Relaxed point defects in GaSiSe3 (R-3)

Each is one defect in a periodic cell, named by the atoms that it adds and removes. Nearby atoms may have rearranged, and its site needn't be the most stable one. Unless it was free, the lattice is the bulk crystal's, which may come from another functional.

Se in place of one Ga atom (Ga9Se31Si10, charge -2, atomic moments summing to 0.6 μB), relaxed in r2SCAN+rVV10:
50
Lattice="0 -7.2926 -6.6361 9.4734 -5.4695 0 -3.1578 -9.1158 6.6361" pbc="T T T"
Si 0.011 -7.269 -5.522
Se 8.411 -14.653 -4.994
Se 5.402 -12.774 -5.023
Se 2.109 -10.846 -4.969
Se 8.366 -10.833 -4.978
Se 5.203 -9.235 -4.978
Se 2.232 -7.305 -4.983
Se 7.265 -12.914 -1.954
Se 0.998 -5.3 -1.801
Se 4.278 -14.524 -1.662
Se 4.068 -10.897 -1.702
Se 1.133 -9.049 -1.711
Se 7.443 -9.031 -1.672
Se 4.262 -7.371 -1.678
Se 7.282 -16.406 -1.617
Se 1.122 -12.86 -1.627
Si 6.284 -10.961 -1.227
Si 3.155 -16.42 -1.134
Si 0.05 -10.886 -1.093
Si 3.123 -5.465 -1.142
Ga 6.329 -18.237 0.008
Ga 0.034 -14.594 0.003
Ga 3.184 -12.689 -0.049
Ga 6.288 -7.384 0.03
Ga 0.089 -3.698 -0.005
Ga 6.328 -3.693 -0.019
Ga 3.163 -1.854 -0.014
Ga 6.286 -14.676 0.068
Ga 3.022 -9.003 0.052
Se -0.937 -6.956 0.198
Si 6.532 -11.053 1.03
Si 3.138 -16.435 1.125
Si 3.151 -5.524 1.128
Si -0.003 -10.956 1.176
Se -1.08 -12.924 1.632
Se 5.236 -12.87 1.601
Se 5.208 -9.123 1.576
Se 5.329 -16.468 1.709
Se 2.064 -14.508 1.672
Se 2.217 -10.944 1.703
Se 2.134 -7.38 1.81
Se -1.274 -9.263 1.918
Se -0.916 -5.097 2.03
Se 4.117 -14.606 4.949
Se 1.153 -12.669 5.001
Se -2.037 -11.009 4.963
Se 4.297 -11.029 4.96
Se 0.935 -9.132 4.97
Se -2.049 -7.176 4.96
Si 6.326 -14.568 5.495

Se in place of one Si atom (Ga10Se31Si9, charge +2), loosely relaxed in r2SCAN+rVV10:
50
Lattice="0 -7.2926 -6.6361 9.4734 -5.4695 0 -3.1578 -9.1158 6.6361" pbc="T T T"
Se 0.026 -7.299 -5.348
Se 5.37 -12.759 -5.041
Se 2.045 -10.823 -5.028
Se 2.497 -7.223 -4.965
Se 8.144 -10.767 -4.946
Se 5.346 -9.282 -4.901
Se 7.24 -16.379 -1.672
Se 1.132 -12.836 -1.694
Se 7.44 -12.848 -1.661
Se 4.092 -10.918 -1.677
Se 1.103 -9.015 -1.68
Se 7.413 -9.019 -1.672
Se 4.273 -7.4 -1.71
Se 0.927 -5.486 -1.733
Se 4.249 -14.47 -1.634
Si 3.145 -5.485 -1.183
Si 3.167 -16.405 -1.1
Si -0.011 -10.929 -1.132
Si 6.309 -10.94 -1.127
Ga 0.053 -14.521 -0.086
Ga 0.01 -3.73 -0.081
Ga 6.287 -18.108 0.009
Ga 6.317 -14.549 0.011
Ga 3.172 -12.708 -0.022
Ga 3.13 -9.132 0.001
Ga 0.008 -7.322 -0.006
Ga 6.232 -7.335 -0.028
Si -0.013 -10.931 1.132
Si 6.296 -10.932 1.143
Si 3.147 -5.472 1.079
Si 3.19 -16.419 1.168
Se -1.119 -12.876 1.629
Se 8.304 -7.545 1.647
Se 2.039 -7.384 1.648
Se 5.408 -16.372 1.707
Se 5.188 -12.862 1.671
Se 2.212 -10.972 1.672
Se -1.122 -9.011 1.686
Se 5.171 -9.021 1.695
Se -0.954 -5.446 1.69
Se 1.993 -14.565 1.756
Se 1.097 -12.667 4.899
Se 4.144 -14.622 4.999
Se -2.033 -10.997 5.019
Se 4.29 -11.019 4.956
Se 0.959 -9.134 4.965
Se -2.089 -7.187 5.067
Si 6.33 -14.584 5.528
Ga 3.108 -12.795 6.49
Ga 0.064 -10.976 6.601

Se in place of one Si atom (Ga10Se31Si9, charge -2), relaxed in r2SCAN+rVV10:
50
Lattice="0 -7.2926 -6.6361 9.4734 -5.4695 0 -3.1578 -9.1158 6.6361" pbc="T T T"
Se 8.402 -10.772 -5.371
Se 5.291 -9.203 -5.056
Se 5.36 -12.722 -4.983
Se 2.647 -7.126 -4.994
Se 2.015 -10.838 -4.927
Se 0.277 -8.027 -4.719
Se 4.286 -14.471 -1.755
Se 7.386 -9.051 -1.82
Se 7.27 -16.392 -1.743
Se 7.418 -12.864 -1.717
Se 1.103 -12.844 -1.718
Se 4.088 -10.951 -1.711
Se 4.278 -7.348 -1.689
Se 0.92 -5.434 -1.688
Se 1.126 -9.015 -1.647
Si 3.157 -16.394 -1.249
Si 6.321 -10.922 -1.192
Si -0.006 -10.942 -1.144
Si 3.139 -5.431 -1.132
Ga 6.306 -18.175 -0.127
Ga 0.011 -14.528 -0.057
Ga 6.232 -7.246 -0.054
Ga -0.011 -18.109 0.034
Ga 6.305 -14.56 -0.041
Ga 3.204 -12.759 -0.05
Ga 3.132 -9.157 -0.006
Ga -0.033 -7.29 -0.036
Ga -0.02 -3.606 -0.015
Si 3.195 -16.382 1.012
Si -0.032 -10.953 1.111
Si 6.314 -10.95 1.071
Si 3.146 -5.429 1.124
Se 5.401 -16.353 1.584
Se 2.17 -14.421 1.598
Se 5.218 -12.853 1.62
Se -1.128 -12.841 1.643
Se 2.173 -10.95 1.648
Se 5.069 -9.115 1.638
Se -1.126 -9.034 1.637
Se 7.964 -7.834 1.597
Se 2.049 -7.376 1.627
Se -0.958 -5.61 1.639
Se 4.266 -10.985 4.78
Se 0.962 -9.075 4.845
Se 1.048 -12.613 4.946
Se -2.085 -7.336 5.133
Se 4.262 -14.618 5.188
Se -2.151 -10.811 5.304
Si 6.213 -14.352 6.443
Ga 3.154 -12.7 6.525

Se in place of one Si atom (Ga10Se31Si9, charge +1, atomic moments summing to 0.7 μB), relaxed in r2SCAN+rVV10:
50
Lattice="0 -7.2926 -6.6361 9.4734 -5.4695 0 -3.1578 -9.1158 6.6361" pbc="T T T"
Se 0.025 -7.283 -5.124
Se 5.372 -12.744 -5.008
Se 2.034 -10.837 -5.006
Se 8.179 -10.628 -4.989
Se 2.52 -7.279 -4.998
Se 5.256 -9.202 -4.945
Se 7.245 -16.404 -1.691
Se 4.265 -14.477 -1.677
Se 7.44 -12.852 -1.699
Se 1.125 -12.848 -1.707
Se 4.091 -10.935 -1.694
Se 1.1 -9.016 -1.69
Se 7.406 -9.025 -1.704
Se 4.288 -7.383 -1.703
Se 0.933 -5.477 -1.718
Si 3.164 -16.405 -1.155
Si 6.312 -10.941 -1.156
Si 3.15 -5.476 -1.164
Si -0.008 -10.941 -1.149
Ga 6.297 -18.145 -0.002
Ga 6.322 -14.563 -0.021
Ga 0.069 -14.548 -0.047
Ga 3.175 -12.741 -0.024
Ga 3.138 -9.141 -0.022
Ga -0.007 -7.321 -0.019
Ga 6.249 -7.327 -0.014
Ga -0.009 -3.715 -0.043
Si 3.181 -16.385 1.112
Si -0.011 -10.943 1.113
Si 6.305 -10.949 1.111
Si 3.151 -5.466 1.097
Se -1.114 -12.871 1.64
Se 2.208 -10.952 1.649
Se 8.214 -7.655 1.617
Se 2.05 -7.393 1.633
Se 5.394 -16.354 1.669
Se 2.077 -14.469 1.681
Se 5.207 -12.865 1.651
Se 5.151 -9.057 1.672
Se -1.125 -9.029 1.664
Se -0.949 -5.515 1.671
Se 1.103 -12.666 4.916
Se 4.283 -11.017 4.92
Se 0.955 -9.12 4.925
Se 4.171 -14.605 5.083
Se -2.068 -10.976 5.086
Se -2.082 -7.231 5.117
Si 6.327 -14.582 5.751
Ga 3.122 -12.759 6.546
Ga 0.05 -10.964 6.589

Se in place of one Si atom (Ga10Se31Si9, charge -1, atomic moments summing to 0.7 μB), loosely relaxed in r2SCAN+rVV10:
50
Lattice="0 -7.2926 -6.6361 9.4734 -5.4695 0 -3.1578 -9.1158 6.6361" pbc="T T T"
Se 5.268 -9.223 -5.052
Se 5.375 -12.725 -4.989
Se 2.614 -7.191 -4.953
Se 2.021 -10.858 -4.945
Se 0.184 -7.835 -4.72
Se 7.4 -9.036 -1.769
Se 7.268 -16.382 -1.735
Se 4.275 -14.475 -1.738
Se 1.109 -12.852 -1.729
Se 7.42 -12.865 -1.718
Se 4.093 -10.935 -1.715
Se 1.124 -9.015 -1.668
Se 4.289 -7.349 -1.687
Se 0.926 -5.439 -1.698
Si 3.154 -16.403 -1.238
Si 0.004 -10.944 -1.159
Si 6.321 -10.93 -1.188
Si 3.141 -5.438 -1.14
Ga 6.319 -18.138 -0.124
Ga 3.188 -12.762 -0.063
Ga -0.016 -18.152 0.018
Ga 6.31 -14.559 -0.029
Ga 0.022 -14.541 -0.044
Ga 3.15 -9.144 -0.016
Ga -0.023 -7.301 -0.04
Ga 6.25 -7.27 -0.031
Ga -0.009 -3.635 -0.028
Si 3.197 -16.407 1.028
Si -0.012 -10.953 1.1
Si 6.319 -10.967 1.075
Si 3.159 -5.449 1.121
Se 5.219 -19.844 1.262
Se 5.401 -16.346 1.607
Se 2.133 -14.461 1.608
Se 5.208 -12.864 1.623
Se -1.121 -12.846 1.631
Se 2.202 -10.959 1.632
Se 5.128 -9.094 1.64
Se -1.114 -9.039 1.635
Se 2.059 -7.391 1.625
Se -0.945 -5.603 1.634
Se 8.051 -7.825 1.657
Se 4.263 -10.988 4.781
Se 1.041 -12.616 4.933
Se 0.944 -9.09 4.88
Se -2.071 -7.305 5.133
Se 4.214 -14.619 5.166
Se -2.177 -10.797 5.311
Si 6.179 -14.325 6.351
Ga 3.12 -12.701 6.508

Si in place of one Ga atom (Ga19Se60Si21, charge +1), relaxed in r2SCAN+rVV10:
100
Lattice="-6.3156 10.939 0 3.1578 -1.8232 13.2721 9.4734 9.1158 -6.6361" pbc="T T T"
Si 9.472 9.115 -5.501
Si 6.319 14.586 -5.5
Se 8.365 11.036 -4.967
Se 5.214 12.663 -4.97
Se 5.203 16.504 -4.969
Se 2.053 18.132 -4.964
Se 0.95 5.473 -1.66
Se 4.267 7.401 -1.66
Se 1.123 9.026 -1.663
Se -2.214 10.944 -1.66
Se 4.133 10.931 -1.677
Se 1.114 12.866 -1.656
Se 7.428 12.881 -1.673
Se -2.043 14.49 -1.659
Se 4.265 14.519 -1.66
Se 0.925 16.412 -1.664
Se 7.501 9.024 -1.607
Se 4.215 18.399 -1.597
Si 3.165 5.468 -1.12
Si 0.004 10.94 -1.127
Si 6.339 10.958 -1.132
Si 3.132 16.42 -1.121
Ga 0 3.644 0.005
Ga -0.001 7.289 0.001
Ga 6.265 7.265 0.008
Ga -3.156 9.113 0.005
Ga 3.145 9.116 0.005
Si 9.463 9.12 -0.006
Ga -3.159 12.759 0.002
Ga 3.15 12.755 0.001
Ga -0.002 14.569 0.004
Ga 6.311 14.589 0.003
Si 3.166 5.472 1.142
Si 0.006 10.939 1.134
Si 6.317 10.912 1.125
Si 3.182 16.419 1.136
Se 8.411 7.459 1.603
Se 8.573 10.87 1.603
Se 2.066 3.547 1.675
Se -0.933 5.47 1.665
Se 5.393 5.469 1.676
Se 2.053 7.389 1.672
Se -1.094 9.017 1.671
Se 5.211 9.005 1.676
Se -4.095 10.941 1.664
Se 2.23 10.948 1.661
Se 5.232 12.842 1.664
Se -1.098 12.862 1.668
Se 2.071 14.515 1.684
Se 5.393 16.414 1.673
Se 0.902 1.743 5.027
Se 4.232 3.728 4.951
Se 1.105 5.372 4.966
Se 7.422 5.374 4.963
Se -2.232 7.285 4.966
Se 4.092 7.285 4.974
Se 10.409 7.293 4.976
Se 1.099 9.206 4.966
Se 7.414 9.212 4.968
Se -2.05 10.825 4.966
Se 4.264 10.842 4.971
Se 0.926 12.756 4.979
Se 7.257 12.759 4.975
Se 4.254 14.685 4.968
Si 3.159 1.802 5.499
Si -0.011 7.295 5.505
Si 6.315 7.29 5.504
Si 3.153 12.762 5.503
Ga 6.321 3.647 6.632
Ga 0.003 3.699 6.632
Ga 3.167 5.484 6.633
Ga 9.474 5.469 6.638
Ga -3.106 9.093 6.636
Ga 3.162 9.119 6.633
Ga 9.473 9.12 6.635
Ga 0.018 10.936 6.633
Ga 6.319 10.94 6.638
Ga 6.31 14.59 6.636
Si 3.136 1.838 7.756
Si -0.004 7.288 7.768
Si 6.317 7.288 7.765
Si 3.153 12.763 7.764
Se 1.966 -0.093 8.223
Se 5.341 1.805 8.307
Se 8.351 3.737 8.302
Se 2.033 3.752 8.3
Se -1.113 5.362 8.302
Se 5.205 5.36 8.289
Se 2.21 7.295 8.3
Se 8.534 7.289 8.3
Se -1.112 9.214 8.31
Se 5.202 9.205 8.298
Se 2.048 10.838 8.296
Se 5.371 12.763 8.296
Se 4.255 0.099 11.61
Se 1.113 1.73 11.611
Se 1.106 5.571 11.612
Se -2.047 7.198 11.612
Si 0.001 3.648 12.147
Si -3.162 9.114 12.146
